Relaxed structures from a DFT study of an O vacancy holding one H in amorphous In-Ga oxide (In:Ga = 3:1)

They can include metastable forms and reference structures, such as a clean host or a free molecule. Learned potentials proposed many of the starting structures, and made any amorphous part.

A periodic cell (Ga18HIn54O107, charge +1), relaxed in HSE06:
180
Lattice="13.2457 0 0 0 13.2457 0 0 0 13.2457" pbc="T T T"
O 10.003 4.941 0.011
In 3.563 8.304 0.081
O 5.713 11.979 0.052
Ga 7.138 8.38 0.346
O 1.913 11.392 0.307
In 13.099 11.351 0.275
O 3.571 0.244 0.499
In 12.034 4.942 0.614
In 12.91 1.695 0.704
O 11.495 10.03 0.694
O 6.595 3.6 0.898
O 3.43 6.178 0.935
In 8.123 5.239 1.015
O 3.707 3.248 1.127
O 11.919 13.121 1.07
In 9.761 0.373 1.226
O 9.108 2.392 1.371
O 1.006 5.086 1.525
H 9.124 6.804 1.645
In 12.227 8.218 1.707
In 9.344 10.075 1.735
O 8.631 12.01 1.793
In 5.219 13.075 1.754
O 1.023 8.469 1.905
O 1.19 1.182 2.012
O 12.238 3.316 2.047
O 3.915 8.889 2.016
In 2.135 12.558 2.01
Ga 7.405 2.472 2.147
In 4.738 4.907 2.077
O 7.398 8.958 2.052
O 11.752 6.24 2.244
O 6.58 5.826 2.4
O 0.318 11.48 2.514
O 6.816 0.794 2.567
In 2.018 6.795 2.59
In 2.836 2.302 2.719
O 10.366 8.544 2.784
Ga 10.064 6.562 3.036
O 5.67 11.526 3.035
O 9.363 4.735 3.056
Ga 4.448 10.167 3.146
O 3.647 0.465 3.228
Ga 0.204 4.312 3.193
In 11.968 12.641 3.216
O 10.415 0.858 3.254
In 10.454 2.942 3.273
O 10.634 11.113 3.538
O 2.921 11.199 3.569
In 7.611 12.154 3.63
O 4.32 3.456 3.717
O 3.606 5.966 3.651
In 1.135 9.919 3.689
O 7.143 3.189 3.828
O 1.565 3.221 4.037
In 7.026 8.444 3.983
O 0.826 5.817 4.105
O 12.656 8.726 4.082
In 7.545 5.21 4.187
O 8.626 7.109 4.25
Ga 11.031 9.523 4.285
O 12.316 3.487 4.536
O 7.915 10.253 4.564
O 5.137 9.287 4.686
O 2.147 8.443 4.782
In 5.545 2.28 4.874
O 12.559 0.306 4.963
O 11.077 6.339 5.093
In 3.99 7.439 5.092
In 3.456 12.736 5.127
In 2.929 4.426 5.189
O 6.071 6.762 5.152
O 9.897 2.814 5.397
In 13.183 7.088 5.409
O 5.424 0.295 5.484
In 0.378 2.077 5.516
O 8.511 12.822 5.459
O 0.818 10.899 5.673
O 10.328 9.246 5.938
In 10.404 0.771 5.968
In 11.343 4.459 6.003
O 2.003 0.725 6.082
In 9.515 7.3 6.153
O 8.169 5.29 6.267
O 2.861 6.102 6.347
In 8.858 10.789 6.321
O 4.239 3.208 6.419
O 6.752 2.515 6.6
O 3.463 11.217 6.59
In 1.98 9.481 6.711
In 13.193 12.456 6.674
O 1.48 3.409 6.811
In 5.217 10.074 6.769
In 7.047 0.327 6.875
Ga 6.785 6.435 6.859
O 11.029 12.146 6.864
O 0.291 8.314 7.01
O 12.125 1.645 7.087
In 8.664 3.281 7.094
O 12.854 5.574 7.107
O 3.944 8.438 7.073
O 7.694 7.997 7.208
O 6.815 11.297 7.263
O 9.014 1.215 7.646
In 2.912 2.023 7.633
Ga 5.777 3.651 7.771
O 5.505 5.517 7.761
O 10.492 4.117 7.854
Ga 0.93 4.637 8.07
O 10.334 7.372 8.113
In 3.706 6.566 8.17
In 12.006 8.626 8.279
O 9.27 10.411 8.348
O 3.937 0.386 8.412
O 0.88 12.484 8.548
Ga 10.664 11.578 8.602
In 3.001 11.855 8.626
O 7.487 3.817 8.757
In 11.395 2.349 8.878
O 6.696 0.373 8.963
O 4.776 2.784 9.007
O 2.41 5.192 9.05
In 11.467 5.683 8.991
O 2.111 9.819 9.046
O 4.716 10.478 8.967
O 12.117 10.508 8.998
In 8.612 8.333 9.137
O 12.887 4.123 9.356
In 6.556 11.363 9.426
O 2.049 2.329 9.606
O 12.64 7.254 9.708
O 10.397 13.036 9.674
Ga 5.018 1.016 9.792
In 8.538 0.916 9.893
O 7.599 6.567 9.897
O 4.354 7.564 9.884
Ga 3.714 9.271 10.011
Ga 8.31 4.801 10.051
O 9.735 2.575 10.165
In 0.562 10.867 10.21
In 3.517 3.884 10.318
O 7.372 9.587 10.262
In 1.012 0.61 10.352
O 12.494 1.608 10.408
O 10.036 5.419 10.436
O 2.281 12.2 10.676
O 5.111 12.624 10.796
O 9.9 8.596 10.942
O 7.884 12.065 10.984
In 5.947 6.777 11.132
In 0.252 3.409 11.24
O 5.168 4.852 11.262
O 4.5 2.07 11.418
Ga 8.656 10.348 11.416
Ga 11.055 12.842 11.401
In 0.148 7.409 11.584
O 10.383 11.066 11.635
O 12.834 12.326 11.58
O 7.198 1.336 11.674
O 8.023 4.072 11.736
O 13.094 9.549 11.673
O 3.553 9.785 11.756
O 2.269 4.016 12.001
In 9.769 6.738 12.021
Ga 6.559 12.896 12
In 6.21 3.185 12.09
Ga 11.241 9.44 12.083
In 9.834 2.967 12.242
O 0.055 5.382 12.235
O 1.086 1.603 12.346
O 2.026 7.218 12.349
In 3.628 11.817 12.293
O 10.047 0.762 12.429
O 11.927 3.071 12.689
O 5.558 8.052 12.721
O 7.812 6.787 12.804
O 11.576 7.612 12.835
In 3.005 2.082 12.857
Ga 1.968 5.476 13.128
O 8.458 9.614 13.087

A periodic cell (Ga18HIn54O107, charge +1), relaxed in r2SCAN:
180
Lattice="13.2457 0 0 0 13.2457 0 0 0 13.2457" pbc="T T T"
O 5.644 11.892 0
O 10.047 4.909 0.086
O 8.162 6.836 0.116
In 3.627 8.297 0.059
O 6.478 1.296 0.193
O 1.925 11.344 0.282
In 13.109 11.317 0.253
Ga 7.184 8.365 0.433
O 3.558 0.241 0.494
In 12.079 4.981 0.575
In 12.901 1.706 0.663
O 11.449 10.049 0.729
O 3.384 6.211 0.91
In 8.101 4.951 1.023
O 3.937 3.217 1.051
O 11.941 13.116 1.08
In 9.833 0.316 1.217
O 9.227 2.344 1.299
O 1.008 5.087 1.476
Ga 7.328 2.284 1.56
In 12.216 8.212 1.697
In 5.332 13.189 1.654
In 9.314 10.115 1.833
O 8.568 12.081 1.817
O 1.269 1.252 1.878
O 1.03 8.51 1.855
O 12.209 3.31 1.982
O 3.981 8.866 2.012
In 2.179 12.571 1.957
In 4.649 4.976 2.082
O 7.372 9.029 2.119
O 6.552 5.712 2.341
O 11.819 6.201 2.298
O 0.34 11.516 2.504
In 1.996 6.826 2.572
In 2.913 2.323 2.66
O 10.332 8.416 2.769
O 6.751 1.029 2.896
O 9.335 4.931 2.983
O 5.706 11.602 2.973
Ga 0.188 4.338 3.132
Ga 4.516 10.222 3.062
O 3.64 0.47 3.216
In 10.411 2.998 3.217
H 6.833 3.492 3.208
In 11.977 12.63 3.241
O 10.415 0.856 3.328
Ga 10.31 6.522 3.37
O 10.652 11.042 3.485
O 2.94 11.168 3.514
O 3.606 6.002 3.646
In 1.14 9.912 3.639
O 4.357 3.469 3.696
In 7.584 12.318 3.68
O 1.589 3.239 3.954
O 7.125 3.432 4.136
O 0.855 5.812 4.077
In 7.042 8.597 4.073
O 12.651 8.684 4.054
In 7.523 5.462 4.216
O 8.659 7.238 4.316
Ga 11.016 9.453 4.283
O 12.304 3.53 4.433
O 8.004 10.381 4.522
O 5.117 9.367 4.676
In 5.553 2.188 4.831
O 2.094 8.419 4.782
O 12.58 0.347 4.977
O 11.077 6.304 5.142
In 3.974 7.492 5.074
In 3.38 12.666 5.076
In 2.949 4.423 5.173
O 6.073 6.881 5.205
O 9.828 2.927 5.304
O 5.353 0.188 5.403
In 0.437 2.124 5.427
In 0.041 7.076 5.446
O 0.863 10.922 5.587
O 8.544 12.901 5.557
In 10.449 0.889 5.894
O 10.338 9.224 5.956
O 1.981 0.701 6.078
In 11.459 4.308 6.1
O 8.145 5.399 6.313
O 2.822 6.121 6.313
In 9.506 7.262 6.279
O 4.302 3.188 6.374
In 8.87 10.79 6.353
O 6.778 2.378 6.648
O 3.445 11.215 6.627
In 0.045 12.463 6.638
O 1.567 3.433 6.749
In 1.971 9.519 6.73
In 6.881 0.166 6.783
In 5.203 10.047 6.806
O 12.094 2.141 6.895
Ga 6.745 6.498 6.944
O 11.124 12.285 6.884
In 8.63 3.375 7.042
O 0.26 8.387 7.008
O 12.909 5.587 7.077
O 3.913 8.427 7.073
O 6.848 11.178 7.222
O 7.667 8.03 7.365
In 2.961 2 7.619
Ga 5.784 3.631 7.746
O 9.419 1.509 7.766
O 5.474 5.517 7.778
O 10.402 4.288 7.887
Ga 0.933 4.594 8.047
In 3.649 6.547 8.152
O 10.322 7.396 8.202
In 11.969 8.688 8.291
O 4.097 0.401 8.367
O 9.365 10.409 8.352
O 0.941 12.518 8.519
Ga 10.714 11.636 8.582
In 3.084 11.907 8.678
O 6.856 0.151 8.787
In 11.222 2.389 8.812
O 7.467 3.884 8.759
O 4.753 2.807 8.98
O 4.75 10.454 8.979
O 12.174 10.578 8.99
O 2.374 5.186 9.064
In 11.47 5.729 9.06
O 2.125 9.816 9.055
O 12.857 4.131 9.307
In 8.644 8.375 9.29
O 1.955 2.345 9.518
In 6.561 11.404 9.502
O 12.696 7.306 9.68
O 10.344 13.045 9.675
In 8.539 0.976 9.771
Ga 5.173 1.074 9.809
O 4.37 7.544 9.85
Ga 3.719 9.251 9.997
Ga 8.408 4.603 10.175
O 7.749 6.536 10.204
In 0.602 10.863 10.236
In 0.948 0.612 10.3
O 12.371 1.586 10.3
O 9.58 2.744 10.256
In 3.452 3.833 10.313
O 7.46 9.727 10.375
O 10.109 5.324 10.567
O 2.289 12.206 10.681
O 5.12 12.634 10.762
O 6.787 1.498 10.875
O 10.021 8.504 10.962
In 5.887 6.692 11.079
In 0.231 3.408 11.162
O 7.866 12.281 11.176
O 5.087 4.804 11.326
O 4.292 2.058 11.366
Ga 11.067 12.883 11.368
In 0.15 7.47 11.582
Ga 8.578 10.609 11.603
O 12.839 12.356 11.556
O 13.065 9.602 11.737
O 3.61 9.749 11.743
O 10.374 11.102 11.659
O 2.223 3.991 12.025
O 7.909 4.056 11.985
In 6.062 3.065 12.082
In 9.769 6.712 12.075
Ga 11.183 9.446 12.127
Ga 6.468 13.119 12.085
O 0.069 5.425 12.169
O 1.023 1.581 12.255
In 9.891 2.964 12.326
O 2.069 7.247 12.27
In 3.671 11.8 12.29
O 10.043 0.771 12.406
O 11.974 3.095 12.63
O 5.663 7.911 12.748
In 2.917 2.054 12.89
O 11.622 7.589 12.906
Ga 1.939 5.514 13.053
O 8.488 9.638 13.146

A periodic cell (Ga18HIn54O107, charge +1), relaxed in HSE06:
180
Lattice="13.2457 0 0 0 13.2457 0 0 0 13.2457" pbc="T T T"
O 6.47 1.325 0.149
O 10.049 4.881 0.074
O 8.177 6.802 0.13
In 3.643 8.287 0.055
In 13.098 11.333 0.263
O 1.901 11.38 0.28
Ga 7.189 8.324 0.433
O 3.55 0.253 0.503
In 12.068 4.958 0.591
In 12.917 1.703 0.668
O 11.469 10.043 0.712
O 3.377 6.215 0.926
In 8.095 4.918 1.027
O 3.863 3.24 1.094
O 11.961 13.123 1.101
In 9.861 0.302 1.235
O 9.254 2.312 1.297
Ga 7.353 2.268 1.527
O 1.004 5.091 1.497
In 5.324 13.199 1.648
In 12.208 8.213 1.692
In 9.307 10.096 1.819
O 8.604 12.062 1.816
O 1.264 1.251 1.893
O 1.007 8.499 1.894
O 12.217 3.309 1.992
O 3.988 8.913 1.974
In 2.172 12.577 1.963
In 4.625 4.978 2.104
O 7.382 8.993 2.115
O 6.534 5.676 2.35
O 11.794 6.215 2.277
O 0.346 11.518 2.521
In 1.973 6.816 2.577
In 2.895 2.316 2.689
O 6.783 0.997 2.834
O 10.334 8.424 2.761
O 9.342 4.916 2.985
O 5.7 11.617 2.969
Ga 0.191 4.338 3.147
Ga 4.508 10.236 3.063
O 3.624 0.469 3.216
In 10.424 2.986 3.222
H 6.794 3.484 3.209
O 10.44 0.856 3.34
In 11.993 12.632 3.26
Ga 10.303 6.52 3.368
O 10.672 11.046 3.46
O 2.935 11.179 3.525
O 3.584 6.013 3.649
O 4.335 3.469 3.725
In 1.132 9.914 3.655
In 7.591 12.312 3.652
O 1.587 3.251 3.976
O 7.095 3.424 4.127
O 0.827 5.831 4.083
In 7.041 8.588 4.065
O 12.64 8.695 4.081
In 7.531 5.449 4.202
O 8.657 7.225 4.309
Ga 11.005 9.466 4.272
O 12.302 3.533 4.437
O 7.979 10.38 4.498
O 5.114 9.361 4.665
O 2.104 8.44 4.791
In 5.532 2.236 4.891
O 12.609 0.358 4.98
O 11.07 6.302 5.142
In 3.972 7.499 5.07
In 3.379 12.683 5.074
In 2.949 4.426 5.19
O 6.079 6.89 5.2
O 9.836 2.914 5.305
O 5.331 0.24 5.415
In 0.44 2.136 5.443
In 0.003 7.084 5.445
O 0.849 10.915 5.608
O 8.529 12.883 5.551
In 10.462 0.896 5.904
O 10.281 9.235 5.916
O 1.994 0.718 6.081
In 11.467 4.305 6.102
O 8.15 5.383 6.287
O 2.872 6.12 6.31
In 9.518 7.272 6.272
In 8.806 10.763 6.341
O 4.302 3.21 6.408
O 3.425 11.235 6.626
In 0.067 12.475 6.639
O 6.786 2.385 6.672
In 1.961 9.517 6.728
In 6.874 0.157 6.764
O 1.573 3.437 6.759
In 5.158 10.061 6.794
O 12.097 2.169 6.893
Ga 6.766 6.488 6.923
O 11.175 12.342 6.9
In 8.644 3.376 7.037
O 0.265 8.373 7.014
O 12.913 5.581 7.071
O 3.899 8.438 7.071
O 6.806 11.16 7.193
O 7.712 7.993 7.37
In 2.968 2.006 7.624
O 9.441 1.522 7.763
Ga 5.805 3.642 7.78
O 5.499 5.527 7.784
O 10.415 4.29 7.882
Ga 0.94 4.604 8.053
In 3.674 6.548 8.147
O 10.361 7.417 8.188
In 12.023 8.67 8.341
O 9.352 10.441 8.316
O 4.09 0.405 8.377
O 0.945 12.53 8.524
Ga 10.713 11.64 8.553
In 3.072 11.916 8.682
O 6.897 0.11 8.759
In 11.233 2.397 8.809
O 7.496 3.899 8.753
O 4.767 2.81 8.996
O 2.404 5.184 9.044
O 4.737 10.471 8.981
O 12.162 10.573 8.99
In 11.469 5.727 9.055
O 2.116 9.838 9.06
O 12.879 4.166 9.326
In 8.662 8.359 9.29
O 1.986 2.338 9.513
In 6.556 11.401 9.495
In 8.549 0.978 9.738
O 12.709 7.274 9.704
O 10.338 13.027 9.683
Ga 5.156 1.071 9.814
O 4.358 7.56 9.844
Ga 3.708 9.269 9.999
Ga 8.405 4.632 10.175
O 7.726 6.542 10.196
In 0.587 10.886 10.236
In 0.961 0.629 10.305
O 12.42 1.631 10.268
O 9.61 2.715 10.259
In 3.447 3.831 10.314
O 7.475 9.728 10.337
O 10.098 5.348 10.548
O 2.277 12.214 10.686
O 6.788 1.485 10.826
O 5.114 12.638 10.758
O 10.013 8.475 10.969
In 5.868 6.689 11.055
In 0.225 3.416 11.176
O 7.842 12.257 11.189
O 5.097 4.798 11.298
O 4.299 2.072 11.378
Ga 11.027 12.828 11.379
In 0.153 7.459 11.6
Ga 8.552 10.589 11.606
O 12.812 12.351 11.563
O 13.058 9.586 11.697
O 10.348 11.066 11.662
O 3.619 9.753 11.751
In 6.093 3.062 12.019
O 2.221 4.004 12.018
O 7.925 4.039 11.95
In 9.784 6.694 12.094
Ga 11.19 9.431 12.113
Ga 6.457 13.121 12.076
O 0.062 5.42 12.206
O 1.04 1.596 12.262
In 9.901 2.935 12.321
O 2.058 7.247 12.301
In 3.656 11.804 12.296
O 10.058 0.744 12.427
O 11.979 3.075 12.642
O 5.671 7.88 12.739
In 2.931 2.069 12.898
O 11.624 7.593 12.902
Ga 1.934 5.509 13.072
O 8.469 9.617 13.145
O 5.618 11.916 13.243
